Relaxed surfaces of Gd2Ni2Al (Immm)

Miller indices refer to the conventional cell with roughly a = 4.2 Å, b = 5.5 Å, c = 8.5 Å. A slab's termination, or an adsorbate's site, needn't be the most stable one. Unless it was free, the lattice is the bulk crystal's, which may come from another functional.

A (112) slab (8 Al, 16 Gd and 16 Ni atoms), relaxed in RPBE:
40
Lattice="8.1406 0 0 -2.172 9.2559 0 0 0 24.5494" pbc="T T F"
Ni 6.185 0.825 8.089
Gd 3.273 0.869 8.084
Ni 1.029 5.453 8.089
Gd 6.258 5.497 8.084
Al 3.146 4.145 8.352
Al -2.01 8.773 8.352
Gd 0.198 2.703 8.613
Gd 3.182 7.331 8.613
Ni 5.241 2.96 8.967
Ni 0.085 7.588 8.967
Ni 1.379 0.664 10.26
Ni 4.363 5.292 10.26
Gd 6.44 0.732 10.723
Gd 1.284 5.36 10.723
Al 6.452 3.976 10.922
Al 1.295 8.604 10.922
Gd 3.442 2.549 11.231
Gd 6.426 7.177 11.231
Ni 0.462 2.715 11.548
Ni 3.447 7.343 11.548
Ni 4.597 0.353 13.002
Ni -0.559 4.981 13.002
Gd 1.618 0.519 13.319
Gd 4.603 5.147 13.319
Al 1.593 3.72 13.627
Al 4.577 8.348 13.627
Gd 6.76 2.336 13.826
Gd 1.604 6.964 13.826
Ni 3.681 2.405 14.289
Ni -1.476 7.033 14.289
Ni 7.96 0.108 15.583
Ni 2.803 4.736 15.583
Gd 4.862 0.365 15.937
Gd -0.294 4.993 15.937
Al 4.898 3.551 16.197
Al -0.259 8.179 16.197
Gd 1.786 2.199 16.466
Ni 7.015 2.244 16.461
Gd 4.771 6.827 16.466
Ni 1.859 6.872 16.461

A (112) slab with H added as an adsorbate (8 Al, 16 Gd, 1 H and 16 Ni atoms, net moment 0.1 μB), relaxed in RPBE with the first 20 atoms held:
41
Lattice="8.1406 0 0 -2.172 9.2559 0 0 0 24.5494" pbc="T T F"
Ni 6.185 0.825 6.839
Gd 3.273 0.869 6.834
Ni 1.029 5.453 6.839
Gd 6.258 5.497 6.834
Al 3.146 4.145 7.102
Al -2.01 8.773 7.102
Gd 0.198 2.703 7.363
Gd 3.182 7.331 7.363
Ni 5.241 2.96 7.717
Ni 0.085 7.588 7.717
Ni 1.379 0.664 9.01
Ni 4.363 5.292 9.01
Gd 6.44 0.732 9.473
Gd 1.284 5.36 9.473
Al 6.452 3.976 9.672
Al 1.295 8.604 9.672
Gd 3.442 2.549 9.981
Gd 6.426 7.177 9.981
Ni 0.462 2.715 10.298
Ni 3.447 7.343 10.298
Ni 4.593 0.362 11.758
Ni -0.565 4.991 11.75
Gd 1.617 0.519 12.065
Gd 4.591 5.15 12.072
Al 1.591 3.727 12.367
Al 4.566 8.355 12.39
Gd 6.751 2.344 12.573
Gd 1.609 6.975 12.598
Ni 3.676 2.409 13.033
Ni -1.48 7.033 13.002
Ni 7.984 0.13 14.31
Ni 2.791 4.75 14.311
Gd -0.249 5.025 14.673
Gd 4.905 0.357 14.772
Al 4.894 3.562 14.942
Al -0.262 8.164 14.925
Gd 1.808 2.214 15.204
Ni 7.03 2.265 15.196
Gd 4.772 6.839 15.26
Ni 1.882 6.98 15.321
H 2.981 7.831 16.28

A (112) slab with H added as an adsorbate (8 Al, 16 Gd, 1 H and 16 Ni atoms, net moment 0.2 μB), relaxed in RPBE with the first 20 atoms held:
41
Lattice="8.1406 0 0 -2.172 9.2559 0 0 0 24.5494" pbc="T T F"
Ni 6.185 0.825 6.839
Gd 3.273 0.869 6.834
Ni 1.029 5.453 6.839
Gd 6.258 5.497 6.834
Al 3.146 4.145 7.102
Al -2.01 8.773 7.102
Gd 0.198 2.703 7.363
Gd 3.182 7.331 7.363
Ni 5.241 2.96 7.717
Ni 0.085 7.588 7.717
Ni 1.379 0.664 9.01
Ni 4.363 5.292 9.01
Gd 6.44 0.732 9.473
Gd 1.284 5.36 9.473
Al 6.452 3.976 9.672
Al 1.295 8.604 9.672
Gd 3.442 2.549 9.981
Gd 6.426 7.177 9.981
Ni 0.462 2.715 10.298
Ni 3.447 7.343 10.298
Ni 4.625 0.355 11.737
Ni -0.562 4.975 11.765
Gd 1.637 0.534 12.067
Gd 4.597 5.136 12.094
Al 1.606 3.736 12.372
Al 4.591 8.352 12.389
Gd 6.769 2.339 12.566
Gd 1.604 6.979 12.567
Ni 3.725 2.431 12.963
Ni -1.474 7.023 13.062
Ni 8.001 0.127 14.326
Ni 2.841 4.781 14.319
Gd 4.865 0.423 14.736
Gd -0.268 4.985 14.694
Al -0.232 8.19 14.936
Al 4.887 3.505 15.029
Gd 1.91 2.229 15.205
Ni 7.103 2.268 15.171
Gd 4.788 6.848 15.229
Ni 1.888 6.907 15.2
H 4.073 2.219 16.066

A (112) slab with H added as an adsorbate (8 Al, 16 Gd, 1 H and 16 Ni atoms), relaxed in RPBE with the first 20 atoms held:
41
Lattice="8.1406 0 0 -2.172 9.2559 0 0 0 24.5494" pbc="T T F"
Ni 6.185 0.825 6.839
Gd 3.273 0.869 6.834
Ni 1.029 5.453 6.839
Gd 6.258 5.497 6.834
Al 3.146 4.145 7.102
Al -2.01 8.773 7.102
Gd 0.198 2.703 7.363
Gd 3.182 7.331 7.363
Ni 5.241 2.96 7.717
Ni 0.085 7.588 7.717
Ni 1.379 0.664 9.01
Ni 4.363 5.292 9.01
Gd 6.44 0.732 9.473
Gd 1.284 5.36 9.473
Al 6.452 3.976 9.672
Al 1.295 8.604 9.672
Gd 3.442 2.549 9.981
Gd 6.426 7.177 9.981
Ni 0.462 2.715 10.298
Ni 3.447 7.343 10.298
Ni 4.586 0.376 11.764
Ni -0.561 4.974 11.756
Gd 1.623 0.526 12.074
Gd 4.597 5.141 12.062
Al 1.592 3.727 12.383
Al 4.569 8.344 12.372
Gd 6.765 2.323 12.565
Gd 1.596 6.971 12.571
Ni -1.482 7.03 13.033
Ni 3.671 2.449 13.061
Ni 7.966 0.074 14.334
Ni 2.792 4.641 14.424
Gd 4.846 0.366 14.68
Gd -0.302 4.974 14.681
Al 4.937 3.546 14.939
Al -0.234 8.164 14.931
Ni 7.01 2.2 15.201
Gd 4.754 6.812 15.206
Gd 1.739 2.161 15.255
Ni 1.837 6.805 15.253
H 1.971 5.155 15.767

A (112) slab with CO added as an adsorbate (8 Al, 1 C, 16 Gd, 16 Ni and 1 O atoms, net moment 0.2 μB), relaxed in RPBE with the first 20 atoms held:
42
Lattice="8.1406 0 0 -2.172 9.2559 0 0 0 24.5494" pbc="T T F"
Ni 6.185 0.825 6.839
Gd 3.273 0.869 6.834
Ni 1.029 5.453 6.839
Gd 6.258 5.497 6.834
Al 3.146 4.145 7.102
Al -2.01 8.773 7.102
Gd 0.198 2.703 7.363
Gd 3.182 7.331 7.363
Ni 5.241 2.96 7.717
Ni 0.085 7.588 7.717
Ni 1.379 0.664 9.01
Ni 4.363 5.292 9.01
Gd 6.44 0.732 9.473
Gd 1.284 5.36 9.473
Al 6.452 3.976 9.672
Al 1.295 8.604 9.672
Gd 3.442 2.549 9.981
Gd 6.426 7.177 9.981
Ni 0.462 2.715 10.298
Ni 3.447 7.343 10.298
Ni 4.575 0.359 11.743
Ni -0.567 4.977 11.765
Gd 4.601 5.155 12.013
Gd 1.622 0.537 12.144
Al 1.563 3.736 12.403
Al 4.551 8.338 12.382
Gd 6.721 2.313 12.548
Gd 1.566 6.966 12.586
Ni 3.669 2.448 12.992
Ni -1.499 7.039 13.041
Ni 7.948 0.055 14.341
Ni 2.788 4.607 14.384
Gd 4.78 0.376 14.668
Gd -0.449 4.928 14.689
Al 4.869 3.504 14.926
Al -0.27 8.14 14.965
Ni 6.916 2.135 15.172
Gd 4.658 6.792 15.192
Ni 1.735 6.753 15.383
Gd 1.661 2.253 15.502
C 1.893 4.974 15.962
O 1.305 4.212 16.818

A (112) slab with CO added as an adsorbate (8 Al, 1 C, 16 Gd, 16 Ni and 1 O atoms, net moment 0.1 μB), relaxed in RPBE with the first 20 atoms held:
42
Lattice="8.1406 0 0 -2.172 9.2559 0 0 0 24.5494" pbc="T T F"
Ni 6.185 0.825 6.839
Gd 3.273 0.869 6.834
Ni 1.029 5.453 6.839
Gd 6.258 5.497 6.834
Al 3.146 4.145 7.102
Al -2.01 8.773 7.102
Gd 0.198 2.703 7.363
Gd 3.182 7.331 7.363
Ni 5.241 2.96 7.717
Ni 0.085 7.588 7.717
Ni 1.379 0.664 9.01
Ni 4.363 5.292 9.01
Gd 6.44 0.732 9.473
Gd 1.284 5.36 9.473
Al 6.452 3.976 9.672
Al 1.295 8.604 9.672
Gd 3.442 2.549 9.981
Gd 6.426 7.177 9.981
Ni 0.462 2.715 10.298
Ni 3.447 7.343 10.298
Ni 4.584 0.38 11.741
Ni -0.526 4.977 11.767
Gd 4.579 5.171 12.018
Gd 1.614 0.526 12.083
Al 4.556 8.345 12.349
Al 1.603 3.718 12.407
Gd 6.745 2.379 12.504
Gd 1.602 6.995 12.659
Ni -1.49 6.979 13.021
Ni 3.657 2.441 13.084
Ni 7.848 0.181 14.247
Ni 2.735 4.764 14.37
Gd -0.238 4.942 14.729
Gd 4.998 0.524 14.754
Al 4.932 3.65 14.856
Al -0.586 8.101 14.965
Ni 7.076 2.343 15.152
Gd 4.577 6.801 15.189
Gd 1.925 1.894 15.446
Ni 1.748 7.125 15.441
C 0.889 8.756 16.043
O 3.523 0.604 16.643

A (112) slab with CO added as an adsorbate (8 Al, 1 C, 16 Gd, 16 Ni and 1 O atoms), relaxed in RPBE with the first 20 atoms held:
42
Lattice="8.1406 0 0 -2.172 9.2559 0 0 0 24.5494" pbc="T T F"
Ni 6.185 0.825 6.839
Gd 3.273 0.869 6.834
Ni 1.029 5.453 6.839
Gd 6.258 5.497 6.834
Al 3.146 4.145 7.102
Al -2.01 8.773 7.102
Gd 0.198 2.703 7.363
Gd 3.182 7.331 7.363
Ni 5.241 2.96 7.717
Ni 0.085 7.588 7.717
Ni 1.379 0.664 9.01
Ni 4.363 5.292 9.01
Gd 6.44 0.732 9.473
Gd 1.284 5.36 9.473
Al 6.452 3.976 9.672
Al 1.295 8.604 9.672
Gd 3.442 2.549 9.981
Gd 6.426 7.177 9.981
Ni 0.462 2.715 10.298
Ni 3.447 7.343 10.298
Ni 4.589 0.345 11.755
Ni -0.573 4.994 11.76
Gd 1.602 0.535 12.131
Gd 4.607 5.151 12.08
Al 1.587 3.711 12.388
Al 4.575 8.353 12.389
Gd 6.722 2.342 12.519
Gd 1.597 6.941 12.547
Ni 3.673 2.404 13.014
Ni -1.51 7.065 13.081
Ni 2.804 4.706 14.335
Ni 5.8 9.227 14.497
Gd -0.329 4.961 14.641
Gd 4.851 0.343 14.66
Al 4.9 3.523 14.93
Al -0.194 8.16 14.902
Ni 6.958 2.173 15.24
Ni 1.836 6.81 15.186
Gd 4.688 6.741 15.292
Gd 1.892 2.238 15.425
C 7.925 0.791 16.136
O 0.486 1.148 17.116
